Relaxed surfaces of Ge3Sb6Co4Se3 (R-3)

Miller indices refer to the conventional cell with roughly a = 12.3 Å, c = 15.2 Å. A slab's termination, or an adsorbate's site, needn't be the most stable one. Unless it was free, the lattice is the bulk crystal's, which may come from another functional.

A (10-11) slab (16 Co, 12 Ge, 24 Sb and 12 Se atoms), relaxed in r2SCAN with the first 31 atoms held:
64
Lattice="8.7324 0 0 0.0345 8.7324 0 0 0 30.3412" pbc="T T F"
Ge 1.772 4.344 11.373
Sb 0.033 1.407 11.513
Sb 0.078 7.268 11.505
Co 2.306 2.242 12.166
Co 6.491 2.246 12.175
Co 2.333 6.425 12.161
Co 6.516 6.431 12.171
Ge 4.416 5.635 12.711
Se 4.406 3.099 12.985
Sb 3.001 8.677 13.001
Sb 5.866 8.708 13.013
Sb 1.476 2.895 14.447
Sb 1.499 5.76 14.416
Sb 7.36 5.768 14.438
Sb 7.337 2.903 14.469
Se 4.43 5.565 15.9
Sb 3.004 8.688 15.872
Sb 5.869 8.718 15.884
Ge 4.42 3.028 16.175
Co 2.32 2.233 16.714
Co 6.503 2.238 16.725
Co 2.345 6.417 16.71
Co 6.53 6.422 16.719
Sb 0.026 1.395 17.381
Sb 0.07 7.257 17.372
Ge 7.064 4.319 17.512
Se 1.522 4.32 17.57
Se 3.185 1.406 18.808
Ge 5.721 1.68 18.809
Ge 3.149 6.948 18.809
Se 5.685 7.223 18.81
Sb 5.799 0.032 7.172
Sb 2.972 8.72 7.18
Se 4.414 5.529 7.545
Ge 4.406 3.059 7.807
Co 6.466 2.207 8.11
Co 2.372 6.455 8.108
Co 6.43 6.496 8.144
Co 2.338 2.188 8.184
Sb 8.732 1.386 8.605
Sb 0.037 7.254 8.596
Ge 7.201 4.333 8.741
Se 1.416 4.329 8.774
Se 3.15 1.357 10.146
Ge 5.723 1.574 10.108
Ge 3.119 7.127 10.105
Se 5.681 7.345 10.125
Se 7.323 4.341 11.293
Ge 1.676 4.272 20.136
Se 7.401 4.341 20.051
Sb 0.066 1.379 20.269
Sb 0.076 7.251 20.271
Co 2.338 2.186 20.896
Co 6.568 2.264 20.91
Co 2.308 6.364 20.929
Co 6.522 6.395 20.895
Ge 4.423 5.551 21.216
Se 4.445 3.152 21.556
Sb 3.155 8.613 21.555
Sb 5.906 8.71 21.931
Sb 7.613 3.081 23.069
Sb 1.312 5.52 23.074
Sb 1.729 2.659 23.289
Sb 7.122 5.935 23.284

A (10-11) slab (16 Co, 12 Ge, 24 Sb and 12 Se atoms), relaxed in r2SCAN:
64
Lattice="8.7324 0 0 0.0345 8.7324 0 0 0 31.7444" pbc="T T F"
Ge 3.126 6.796 7.018
Se 5.52 6.676 7.089
Sb 0.14 1.441 8.499
Se 7.612 4.373 8.469
Ge 1.394 4.384 8.829
Sb 0.096 7.427 8.766
Se 4.461 3.141 9.025
Co 6.654 6.446 9.206
Co 2.265 6.464 9.156
Co 2.304 2.318 9.294
Co 6.656 2.349 9.252
Ge 4.449 5.649 9.267
Sb 3.037 0.001 9.865
Sb 5.906 0.027 9.898
Sb 1.502 2.886 11.531
Sb 7.298 2.926 11.538
Sb 1.484 5.802 11.472
Sb 7.308 5.781 11.512
Sb 3.021 8.682 12.808
Sb 5.889 8.713 12.81
Se 4.444 5.468 13.183
Ge 4.432 3.042 13.53
Co 2.327 2.196 13.798
Co 6.511 2.205 13.799
Co 2.347 6.433 13.771
Co 6.544 6.444 13.801
Sb 0.025 1.376 14.445
Sb 0.078 7.256 14.434
Se 1.5 4.317 14.634
Ge 7.108 4.315 14.58
Se 3.152 1.288 15.881
Ge 5.771 1.471 15.885
Ge 3.1 7.157 15.859
Se 5.718 7.341 15.863
Se 7.37 4.311 17.111
Ge 1.763 4.314 17.164
Sb 0.06 1.372 17.311
Sb 0.112 7.252 17.299
Co 2.326 2.184 17.943
Co 2.36 6.423 17.946
Co 6.543 6.432 17.947
Co 6.523 2.196 17.973
Ge 4.438 5.587 18.214
Se 4.427 3.161 18.561
Sb 3.015 8.648 18.934
Sb 5.884 8.679 18.937
Sb 1.562 2.848 20.233
Sb 1.573 5.703 20.207
Sb 7.368 5.742 20.213
Sb 7.387 2.826 20.272
Sb 2.965 8.602 21.847
Sb 5.833 8.628 21.879
Co 2.216 2.183 22.538
Ge 4.422 2.98 22.477
Co 2.214 6.279 22.492
Co 6.566 6.311 22.45
Co 6.605 2.164 22.588
Se 4.409 5.488 22.719
Ge 7.477 4.245 22.916
Sb 0.042 1.202 22.978
Sb 8.73 7.187 23.246
Se 1.258 4.256 23.276
Ge 5.744 1.833 24.727
Se 3.351 1.952 24.655

A (02-21) slab (24 Co, 18 Ge, 36 Sb and 18 Se atoms), relaxed in r2SCAN:
96
Lattice="12.3251 0 0 -6.1137 10.7019 0 0 0 31.6416" pbc="T T F"
Se -0.914 9.097 8.192
Se -0.824 4.759 8.299
Co -0.887 6.968 8.719
Sb 4.129 1.213 8.884
Sb 9.21 2.873 8.866
Sb 4.988 6.479 9.001
Ge 1.314 7.09 9.215
Co -2.672 5.251 9.72
Co -0.011 10.573 9.71
Co 2.864 5.499 9.771
Se 1.91 9.3 9.948
Ge 0.863 4.479 10.171
Ge -2.369 7.463 10.331
Sb 7.241 5.362 10.609
Sb 5.091 8.895 10.626
Sb 7.237 1.842 10.718
Sb 11.308 1.775 10.654
Sb 4.07 3.513 10.67
Sb -3.942 10.696 10.67
Ge -0.909 9.982 11.671
Ge 3.006 6.551 11.754
Se -2.073 4.788 11.899
Co -2.886 8.824 12.018
Co 2.974 8.855 12.049
Co 6.173 3.603 12.138
Co -0.022 3.662 12.073
Sb 7.168 7.734 12.296
Sb 9.27 0.672 12.405
Sb 2.089 2.303 12.411
Ge -1.93 7.057 13.212
Se 1.222 5.389 13.278
Se 0.922 9.046 13.264
Se 5.29 1.702 13.404
Se 5.003 5.284 13.362
Ge 8.076 3.586 13.475
Sb -1.028 2.929 14.222
Sb 4.158 8.365 14.163
Sb -3.038 10.057 14.156
Co 0.043 7.123 14.448
Co 3.228 1.838 14.601
Co 9.106 1.856 14.616
Co 6.21 6.996 14.565
Se 8.256 5.796 14.822
Ge 7.084 0.822 15.024
Ge 3.367 4.132 15.013
Sb 1.036 1.813 15.813
Sb -0.987 5.313 15.828
Sb 2.16 7.14 15.826
Sb -5.069 8.902 15.795
Sb -0.996 8.925 15.847
Sb 4.1 10.687 15.816
Ge 9.007 2.994 16.629
Ge 5.29 6.303 16.618
Se 4.118 1.329 16.82
Co 3.268 5.269 17.025
Co 9.146 5.287 17.041
Co 6.164 0.129 17.076
Co 0.006 0.002 17.194
Sb 1.077 4.196 17.42
Sb -3.027 7.77 17.486
Sb 2.102 9.462 17.479
Ge 4.298 3.539 18.166
Se 7.084 5.423 18.237
Se 7.371 1.841 18.28
Ge 1.979 0.068 18.43
Se 11.152 1.736 18.364
Se 5.339 8.781 18.378
Sb -2.04 4.822 19.23
Sb 3.104 6.453 19.236
Sb -0.908 10.093 19.345
Co 6.201 3.522 19.503
Co 0.071 3.463 19.568
Co -3.179 9.003 19.624
Co 3.286 8.972 19.592
Se 2.122 2.337 19.742
Ge 9.368 0.574 19.888
Ge 7.169 7.845 19.97
Sb 5.137 5.283 20.924
Sb 5.133 1.763 21.033
Sb 8.304 3.613 20.971
Sb 1.066 5.35 20.987
Sb -2.123 7.131 20.971
Sb 1.169 8.932 21.016
Ge -3.696 10.365 21.311
Ge -0.814 2.646 21.471
Se 4.35 8.527 21.693
Co 9.51 1.626 21.87
Co 2.721 1.874 21.922
Co 6.271 7.254 21.931
Ge 11.06 0.035 22.427
Sb 7.386 0.646 22.641
Sb 3.164 4.252 22.775
Sb 8.245 5.912 22.757
Co 0.936 0.157 22.922
Se 0.873 2.366 23.342
Se 7.174 8.73 23.449

A (11-20) slab (16 Co, 12 Ge, 24 Sb and 12 Se atoms), relaxed in r2SCAN with the first 24 atoms held:
64
Lattice="8.7324 0 0 -0.0689 12.325 0 0 0 25.848" pbc="T T F"
Se 4.337 4.984 11.139
Co 2.237 6.169 11.168
Co 6.422 6.159 11.171
Sb -0.036 7.221 11.299
Sb 8.665 11.266 11.289
Co 2.276 0.003 11.416
Se 4.361 1.178 11.449
Co 6.392 12.319 11.419
Sb 1.407 4.092 12.315
Sb 7.268 4.071 12.324
Se 5.548 10.272 12.327
Ge 3.011 10.466 12.521
Sb -0.026 9.253 13.327
Ge 4.351 2.774 13.44
Sb 2.898 7.198 13.385
Sb 5.763 7.168 13.371
Se 1.453 0.873 13.509
Ge 6.995 0.915 13.469
Co 6.434 2.942 14.387
Co 2.251 2.953 14.384
Co 2.23 9.383 14.387
Co 6.413 9.372 14.391
Ge 1.668 11.41 15.306
Se 7.211 11.452 15.266
Sb 2.929 1.153 7.07
Sb 5.821 1.207 7.06
Se 1.435 7.113 7.34
Sb 0.002 3.343 7.387
Ge 7.463 7.274 7.397
Ge 4.343 9.01 7.666
Co 2.169 3.221 8.272
Co 6.504 3.227 8.308
Co 6.417 9.086 8.324
Co 2.26 9.03 8.378
Ge 4.328 3.471 8.965
Se 7.16 5.377 9.01
Ge 1.777 5.33 9.08
Sb 2.862 11.388 9.122
Sb 5.78 11.402 9.069
Sb 8.674 9.31 9.239
Ge 5.615 8.048 10.137
Sb 7.273 2.05 10.286
Sb 1.421 2.068 10.266
Se 3.071 8.253 10.389
Sb 2.902 5.136 15.299
Sb 5.761 5.103 15.3
Ge 4.31 9.544 15.416
Sb 8.685 3.107 15.568
Ge 5.726 1.985 16.362
Se 3.115 2.1 16.465
Sb 7.21 8.288 16.541
Sb 1.416 8.361 16.571
Co 2.246 0.066 17.226
Se 4.292 11.34 17.177
Co 6.417 12.281 17.205
Sb 8.698 5.384 17.367
Co 6.309 6.098 17.427
Co 2.297 6.151 17.409
Sb 8.707 0.989 17.602
Se 4.305 7.309 17.598
Ge 3.238 4.16 18.053
Se 5.656 3.997 18.288
Sb 7.231 10.333 18.574
Sb 1.393 10.439 18.583

A (3-1-21) slab (24 Co, 18 Ge, 36 Sb and 18 Se atoms), relaxed in r2SCAN:
96
Lattice="8.7324 0 0 0.1034 19.4952 0 0 0 25.6606" pbc="T T F"
Se 4.459 13.18 7.324
Ge 4.344 3.241 7.556
Ge 2.938 7.558 7.726
Sb 0.085 11.818 7.684
Se 5.633 7.424 7.831
Se 1.662 5.261 7.873
Co 2.401 12.695 7.929
Co 6.51 12.687 7.944
Sb 1.554 16.996 8.057
Sb 7.362 17.042 8.129
Sb 2.88 0.596 8.194
Sb 5.818 0.658 8.177
Co 6.402 3.069 8.209
Ge 6.755 5.262 8.2
Co 2.312 3.015 8.273
Sb 0.07 9.27 8.881
Sb 8.704 2.551 8.967
Sb 3.02 10.891 9.422
Sb 5.866 10.901 9.456
Sb 1.578 14.442 9.459
Sb 7.335 14.45 9.462
Co 2.269 8.52 9.755
Co 6.578 8.492 9.807
Se 4.467 17.401 9.907
Co 2.364 18.491 10.033
Ge 1.672 6.305 10.12
Co 6.578 18.529 10.057
Sb 0.001 0 10.242
Se 7.522 6.356 10.248
Se 3.112 3.083 10.443
Ge 5.699 3.207 10.387
Ge 4.397 7.966 10.458
Ge 4.463 15.373 11.219
Ge 3.021 0.548 11.619
Se 5.642 0.716 11.559
Sb 0.041 3.776 11.59
Ge 7.222 16.964 11.632
Se 1.488 16.984 11.694
Co 2.306 4.822 11.818
Co 2.344 14.74 11.829
Co 6.553 14.741 11.825
Co 6.527 4.849 11.853
Se 4.414 5.964 11.926
Sb 2.985 12.296 11.957
Sb 5.876 12.324 11.964
Sb 1.508 9.025 12.084
Sb 7.325 9.073 12.158
Sb 8.79 14.327 12.8
Sb 0.046 1.241 12.861
Sb 1.511 6.495 13.503
Sb 7.328 6.543 13.576
Sb 2.96 3.245 13.697
Sb 5.85 3.272 13.704
Se 4.422 9.604 13.735
Co 2.283 0.828 13.836
Co 6.492 0.829 13.832
Co 2.309 10.719 13.808
Co 6.53 10.746 13.843
Ge 5.815 15.02 14.041
Ge 1.717 18.1 14.028
Se 7.451 18.079 13.966
Sb 0.063 11.792 14.07
Se 3.194 14.852 14.102
Ge 4.372 0.196 14.442
Ge 4.439 7.602 15.203
Se 5.724 12.485 15.218
Ge 3.137 12.361 15.274
Se 1.314 9.213 15.412
Sb 0.102 15.569 15.418
Ge 7.164 9.264 15.541
Co 2.362 16.534 15.604
Co 6.575 16.573 15.627
Se 4.472 17.663 15.753
Co 6.566 7.049 15.905
Co 2.258 7.076 15.854
Sb 1.501 1.118 16.199
Sb 7.258 1.126 16.202
Sb 2.97 4.668 16.205
Sb 5.816 4.677 16.239
Sb 0.132 13.017 16.693
Sb 0.034 6.299 16.779
Co 6.524 12.553 17.388
Ge 2.081 10.307 17.46
Co 2.433 12.499 17.452
Sb 3.018 14.91 17.483
Sb 5.955 14.973 17.467
Sb 1.578 18.022 17.532
Sb 7.386 18.067 17.604
Co 2.325 2.882 17.716
Co 6.435 2.874 17.731
Se 3.203 8.144 17.83
Se 7.173 10.308 17.787
Ge 5.897 8.01 17.934
Sb 8.751 3.75 17.976
Ge 4.492 12.327 18.105
Se 4.377 2.388 18.337
